Relaxed structures: Pm-3m ZrIr3(100) on Fm-3m HfN(100)

5 cells of ZrIr3(100) on 8 of HfN(100), with [02-1] along [001]; the film is strained by +2.4% and +2.4% in the plane and −1.8% along its normal. The learned potential PET-MAD placed the film on the substrate, for up to three pairs of terminations. DFT then relaxed up to 6 Å on each side of the interface, with the rest of the substrate held and the rest of the film rigid, and the same atoms of each slab alone.

The interface (48 Hf, 45 Ir, 48 N and 15 Zr atoms), relaxed in r2SCAN+rVV10:
156
Lattice="6.3839 6.3839 0 -6.3839 6.3839 0 0 0 38.4" pbc="T T F"
N -3.185 3.192 7.432
N 0.007 3.192 7.432
N -6.377 6.384 7.432
N -3.185 6.384 7.432
N 0.007 6.384 7.432
N 3.198 6.384 7.432
N -3.185 9.576 7.432
N 0.007 9.576 7.432
Hf -1.591 1.596 7.633
Hf -4.783 4.788 7.633
Hf -1.591 4.788 7.633
Hf 1.601 4.788 7.633
Hf -4.783 7.98 7.633
Hf -1.591 7.98 7.633
Hf 1.601 7.98 7.633
Hf -1.591 11.172 7.633
N -1.592 1.595 9.771
Hf -3.19 3.191 9.793
Hf 0.002 3.191 9.793
N -4.784 4.787 9.771
N -1.592 4.787 9.771
N 1.6 4.787 9.771
Hf -6.382 6.383 9.793
Hf -3.19 6.383 9.793
Hf 0.002 6.383 9.793
Hf 3.194 6.383 9.793
N -4.784 7.979 9.771
N -1.592 7.979 9.771
N 1.6 7.979 9.771
Hf -3.19 9.575 9.793
Hf 0.002 9.575 9.793
N -1.592 11.171 9.771
N 0 0 12.044
Hf -1.596 1.596 12.044
Hf 1.596 1.596 12.044
N -3.192 3.192 12.044
N 0 3.192 12.044
N 3.192 3.192 12.044
Hf -4.788 4.788 12.044
Hf -1.596 4.788 12.044
Hf 1.596 4.788 12.044
Hf 4.788 4.788 12.044
N -3.192 6.384 12.044
N 0 6.384 12.044
N 3.192 6.384 12.044
Hf -1.596 7.98 12.044
Hf 1.596 7.98 12.044
N 0 9.576 12.044
Hf 0.001 0.005 14.301
N -1.596 1.598 14.277
N 1.596 1.597 14.255
Hf 0.004 3.192 14.301
N -4.788 4.79 14.277
N -1.596 4.789 14.323
N 1.597 4.789 14.278
N 4.788 4.789 14.323
Hf -3.196 6.387 14.3
Hf 0.001 6.388 14.301
Hf 3.19 6.386 14.301
N -1.596 7.981 14.278
N 1.596 7.981 14.255
Hf -3.193 9.573 14.301
Hf 0.003 9.577 14.301
Hf 3.192 9.575 14.301
Hf -1.592 1.6 16.582
Hf 1.597 1.598 16.564
N -3.186 3.2 16.635
N -0.003 3.205 16.639
Hf -4.789 4.794 16.582
Hf -1.596 4.792 16.634
Hf 1.6 4.787 16.582
Hf 4.788 4.791 16.634
N -3.188 6.376 16.639
N -0.005 6.382 16.634
N 3.197 6.381 16.635
N 6.374 6.383 16.639
Hf -1.599 7.98 16.582
Hf 1.597 7.982 16.564
N -3.181 9.582 16.639
N -0.005 9.584 16.634
N -1.599 1.605 18.697
N 1.597 1.601 18.65
N 1.601 4.797 18.698
N -1.589 7.977 18.697
N 1.597 7.986 18.664
N 1.59 11.171 18.696
N -1.596 4.791 18.814
N 4.788 4.792 18.814
Hf -0.043 0.097 19.147
Hf 0.095 3.24 19.14
Hf 3.112 6.35 19.114
Hf -0.037 6.468 19.11
Hf -3.146 9.484 19.146
Hf 3.232 9.499 19.108
Hf 0.081 9.618 19.104
Hf -3.286 6.343 19.155
Ir -1.586 4.815 21.043
Ir 4.801 4.811 21.043
Ir -0.302 2.178 21.445
Ir 2.158 3.535 21.439
Ir -5.328 6.103 21.443
Ir 3.494 7.428 21.449
Ir -2.87 7.459 21.438
Ir 2.187 9.899 21.449
Ir 1.024 6.121 21.454
Ir -0.284 8.59 21.454
Ir -2.212 2.97 23.202
Ir 2.949 5.444 23.203
Ir -0.962 6.667 23.201
Ir 0.263 10.579 23.2
Ir 1.609 1.628 23.255
Zr 0.262 4.191 23.283
Zr -3.433 5.446 23.283
Zr 5.424 6.666 23.283
Zr 1.609 8.012 23.328
Zr -2.215 9.355 23.284
Ir -0.313 2.257 25.188
Ir 2.236 3.547 25.189
Ir -1.586 4.819 25.213
Ir 4.799 4.819 25.213
Ir -5.409 6.091 25.188
Ir 0.97 6.083 25.19
Ir -2.857 7.38 25.188
Ir 3.535 7.374 25.191
Ir -0.322 8.649 25.19
Ir 2.244 9.939 25.191
Ir 1.608 1.627 27.138
Ir -2.222 2.904 27.138
Zr 0.327 4.182 27.093
Zr -3.503 5.458 27.093
Ir 2.885 5.458 27.138
Ir -0.946 6.734 27.138
Zr 5.434 6.735 27.093
Zr 1.604 8.012 27.093
Zr -2.227 9.289 27.093
Ir 0.331 10.565 27.138
Ir -0.304 2.261 29.09
Ir 2.248 3.542 29.092
Ir -1.583 4.819 29.092
Ir 4.803 4.815 29.09
Ir -5.413 6.095 29.092
Ir 0.972 6.092 29.09
Ir -2.858 7.368 29.09
Ir 3.524 7.372 29.092
Ir -0.306 8.649 29.092
Ir 2.249 9.922 29.09
Ir 1.613 1.622 30.93
Ir -2.218 2.898 30.93
Ir 2.889 5.452 30.93
Ir -0.941 6.729 30.93
Ir 0.336 10.559 30.93
Zr 0.33 4.181 30.97
Zr -3.5 5.458 30.97
Zr 5.437 6.735 30.97
Zr 1.607 8.011 30.97
Zr -2.223 9.288 30.97

The strained slab of Pm-3m ZrIr3(100) alone (45 Ir and 15 Zr atoms), relaxed in r2SCAN+rVV10:
60
Lattice="6.3839 6.3839 0 -6.3839 6.3839 0 0 0 23.04" pbc="T T F"
Ir -0.307 2.275 6.759
Ir 2.246 3.552 6.759
Ir -1.584 4.829 6.759
Ir 4.8 4.828 6.759
Ir -5.415 6.105 6.759
Ir 0.97 6.105 6.759
Ir -2.861 7.382 6.759
Ir 3.523 7.382 6.759
Ir -0.307 8.659 6.759
Ir 2.246 9.935 6.759
Ir 1.608 1.636 8.552
Ir -2.222 2.913 8.552
Zr 0.331 4.19 8.57
Zr -3.499 5.467 8.57
Ir 2.885 5.467 8.552
Ir -0.945 6.744 8.552
Zr 5.438 6.744 8.57
Zr 1.608 8.021 8.57
Zr -2.223 9.297 8.57
Ir 0.331 10.574 8.552
Ir -0.307 2.275 10.53
Ir 2.246 3.552 10.53
Ir -1.585 4.829 10.53
Ir 4.8 4.829 10.53
Ir -5.415 6.106 10.53
Ir 0.969 6.105 10.53
Ir -2.861 7.382 10.53
Ir 3.522 7.383 10.53
Ir -0.308 8.66 10.53
Ir 2.246 9.936 10.53
Ir 1.609 1.637 12.449
Ir -2.221 2.913 12.449
Zr 0.328 4.191 12.404
Zr -3.502 5.468 12.404
Ir 2.886 5.467 12.449
Ir -0.945 6.744 12.449
Zr 5.435 6.745 12.404
Zr 1.605 8.022 12.404
Zr -2.226 9.299 12.404
Ir 0.332 10.574 12.449
Ir -0.304 2.271 14.401
Ir 2.248 3.551 14.403
Ir -1.582 4.828 14.403
Ir 4.804 4.824 14.401
Ir -5.412 6.105 14.403
Ir 0.973 6.101 14.401
Ir -2.857 7.378 14.401
Ir 3.525 7.382 14.403
Ir -0.305 8.659 14.403
Ir 2.25 9.932 14.401
Ir 1.614 1.631 16.241
Ir -2.217 2.908 16.241
Ir 2.89 5.462 16.241
Ir -0.94 6.738 16.241
Ir 0.337 10.569 16.241
Zr 0.331 4.191 16.281
Zr -3.499 5.467 16.281
Zr 5.438 6.744 16.281
Zr 1.608 8.021 16.281
Zr -2.223 9.298 16.281

The interface (48 Hf, 45 Ir, 48 N and 15 Zr atoms), relaxed in r2SCAN+rVV10:
156
Lattice="6.3839 6.3839 0 -6.3839 6.3839 0 0 0 38.4" pbc="T T F"
N -3.185 3.192 7.415
N 0.007 3.192 7.415
N -6.377 6.384 7.415
N -3.185 6.384 7.415
N 0.007 6.384 7.415
N 3.198 6.384 7.415
N -3.185 9.576 7.415
N 0.007 9.576 7.415
Hf -1.591 1.596 7.616
Hf -4.783 4.788 7.616
Hf -1.591 4.788 7.616
Hf 1.601 4.788 7.616
Hf -4.783 7.98 7.616
Hf -1.591 7.98 7.616
Hf 1.601 7.98 7.616
Hf -1.591 11.172 7.616
N -1.592 1.595 9.754
Hf -3.19 3.191 9.775
Hf 0.002 3.191 9.775
N -4.784 4.787 9.754
N -1.592 4.787 9.754
N 1.6 4.787 9.754
Hf -6.382 6.383 9.775
Hf -3.19 6.383 9.775
Hf 0.002 6.383 9.775
Hf 3.194 6.383 9.775
N -4.784 7.979 9.754
N -1.592 7.979 9.754
N 1.6 7.979 9.754
Hf -3.19 9.575 9.775
Hf 0.002 9.575 9.775
N -1.592 11.171 9.754
N 0 0 12.027
Hf -1.596 1.596 12.027
Hf 1.596 1.596 12.027
N -3.192 3.192 12.027
N 0 3.192 12.027
N 3.192 3.192 12.027
Hf -4.788 4.788 12.027
Hf -1.596 4.788 12.027
Hf 1.596 4.788 12.027
Hf 4.788 4.788 12.027
N -3.192 6.384 12.027
N 0 6.384 12.027
N 3.192 6.384 12.027
Hf -1.596 7.98 12.027
Hf 1.596 7.98 12.027
N 0 9.576 12.027
N -1.596 1.599 14.245
N 1.595 1.598 14.211
N -4.788 4.789 14.246
N 1.594 4.79 14.244
N -1.597 7.981 14.245
N 1.595 7.983 14.211
Hf 0.013 3.193 14.293
Hf 3.195 3.202 14.29
N -1.597 4.79 14.277
N 4.787 4.79 14.284
Hf -3.207 6.387 14.293
Hf 0 6.4 14.293
Hf 3.199 6.382 14.29
Hf -0.009 9.582 14.29
Hf 3.19 9.565 14.293
Hf -0.004 12.761 14.29
Hf -1.552 1.569 16.534
Hf 1.594 1.599 16.512
Hf -1.599 4.791 16.542
Hf 1.626 4.838 16.532
Hf -1.644 8.016 16.533
Hf 1.595 7.984 16.513
Hf 1.563 11.129 16.535
N -3.162 3.179 16.608
N 0.015 3.228 16.606
N 3.179 3.226 16.628
Hf 4.787 4.793 16.61
N -3.21 6.356 16.608
N -0.034 6.404 16.606
N 3.22 6.4 16.628
N -0.032 9.568 16.628
N 0.011 12.742 16.628
N 1.595 1.602 18.611
N 1.592 7.984 18.611
N -1.463 1.635 18.745
N 1.561 4.927 18.74
N -1.733 7.952 18.744
N 1.628 11.041 18.748
N -1.598 4.793 18.768
Hf -3.086 3.095 18.862
Hf 0.1 3.306 18.856
N 4.786 4.796 18.873
Hf -3.294 6.282 18.859
Hf -0.11 6.489 18.854
Hf 3.132 3.187 19.063
Hf -6.326 6.404 19.067
Hf 3.175 6.447 19.065
Hf 0.008 9.521 19.066
Ir -1.598 4.801 20.92
Zr 4.782 4.806 21.425
Ir 2.244 3.466 21.542
Ir -5.454 6.155 21.548
Ir 3.434 7.346 21.543
Ir -0.261 8.659 21.548
Zr 2.131 10.032 21.55
Zr -0.436 2.162 21.555
Zr 1.039 5.987 21.561
Zr -2.775 7.454 21.556
Ir -2.259 2.96 23.325
Ir 0.248 4.158 23.326
Ir -3.458 5.464 23.329
Ir -0.953 6.665 23.329
Ir 1.587 1.62 23.365
Ir 2.893 5.433 23.382
Ir 5.4 6.697 23.383
Ir 1.589 8.006 23.364
Ir -2.229 9.308 23.383
Ir 0.282 10.572 23.383
Zr -0.338 2.262 25.323
Ir 2.215 3.531 25.335
Ir -1.605 4.811 25.335
Ir -5.426 6.094 25.335
Zr 0.945 6.08 25.323
Zr -2.874 7.363 25.325
Ir 3.497 7.375 25.335
Ir -0.324 8.632 25.335
Zr 2.229 9.927 25.324
Zr 4.778 4.812 25.357
Ir 1.586 1.619 27.234
Ir -2.244 2.896 27.234
Ir 0.31 4.174 27.233
Ir 2.863 5.45 27.234
Ir -3.52 5.451 27.233
Ir -0.968 6.727 27.234
Ir 5.418 6.728 27.233
Ir 1.587 8.004 27.233
Ir -2.243 9.281 27.233
Ir 0.309 10.557 27.234
Zr -0.326 2.262 29.169
Ir 2.225 3.536 29.215
Ir -1.606 4.812 29.215
Zr 4.781 4.815 29.169
Ir -5.436 6.089 29.215
Zr 0.951 6.092 29.169
Zr -2.88 7.369 29.169
Ir 3.502 7.366 29.215
Ir -0.329 8.643 29.215
Zr 2.228 9.922 29.169
Ir 1.591 1.616 30.984
Ir -2.24 2.893 30.984
Ir 0.311 4.178 30.983
Ir 2.867 5.446 30.984
Ir -3.519 5.454 30.983
Ir -0.963 6.723 30.984
Ir 5.419 6.731 30.983
Ir 1.588 8.008 30.983
Ir -2.242 9.285 30.983
Ir 0.314 10.553 30.984

The strained slab of Pm-3m ZrIr3(100) alone (45 Ir and 15 Zr atoms), relaxed in r2SCAN+rVV10:
60
Lattice="6.3839 6.3839 0 -6.3839 6.3839 0 0 0 23.04" pbc="T T F"
Zr -0.334 2.275 6.813
Zr 4.773 4.828 6.813
Zr 0.942 6.105 6.813
Zr -2.888 7.382 6.813
Zr 2.219 9.935 6.813
Ir 2.222 3.549 6.865
Ir -1.608 4.826 6.865
Ir -5.439 6.102 6.865
Ir 3.499 7.379 6.865
Ir -0.332 8.656 6.865
Ir 1.582 1.635 8.66
Ir -2.248 2.911 8.66
Ir 0.306 4.188 8.66
Ir -3.524 5.465 8.66
Ir 2.859 5.465 8.66
Ir -0.972 6.742 8.66
Ir 5.413 6.742 8.66
Ir 1.583 8.019 8.66
Ir -2.248 9.295 8.66
Ir 0.305 10.572 8.66
Zr -0.333 2.273 10.635
Ir 2.221 3.55 10.631
Ir -1.609 4.827 10.631
Zr 4.774 4.827 10.635
Ir -5.439 6.103 10.631
Zr 0.944 6.104 10.635
Zr -2.886 7.381 10.635
Ir 3.498 7.38 10.631
Ir -0.332 8.657 10.631
Zr 2.221 9.934 10.635
Ir 1.582 1.634 12.529
Ir -2.248 2.911 12.529
Ir 0.306 4.189 12.529
Ir -3.524 5.465 12.529
Ir 2.859 5.465 12.529
Ir -0.972 6.741 12.529
Ir 5.414 6.742 12.529
Ir 1.583 8.019 12.529
Ir -2.247 9.296 12.529
Ir 0.305 10.572 12.529
Zr -0.33 2.276 14.464
Ir 2.221 3.55 14.511
Ir -1.61 4.827 14.511
Zr 4.777 4.83 14.464
Ir -5.44 6.104 14.511
Zr 0.947 6.107 14.464
Zr -2.884 7.383 14.464
Ir 3.498 7.381 14.511
Ir -0.333 8.657 14.511
Zr 2.224 9.937 14.464
Ir 1.587 1.631 16.28
Ir -2.244 2.907 16.28
Ir 0.307 4.192 16.279
Ir -3.523 5.469 16.279
Ir 2.863 5.461 16.28
Ir -0.967 6.738 16.28
Ir 5.415 6.746 16.279
Ir 1.584 8.023 16.279
Ir -2.246 9.299 16.279
Ir 0.31 10.568 16.28
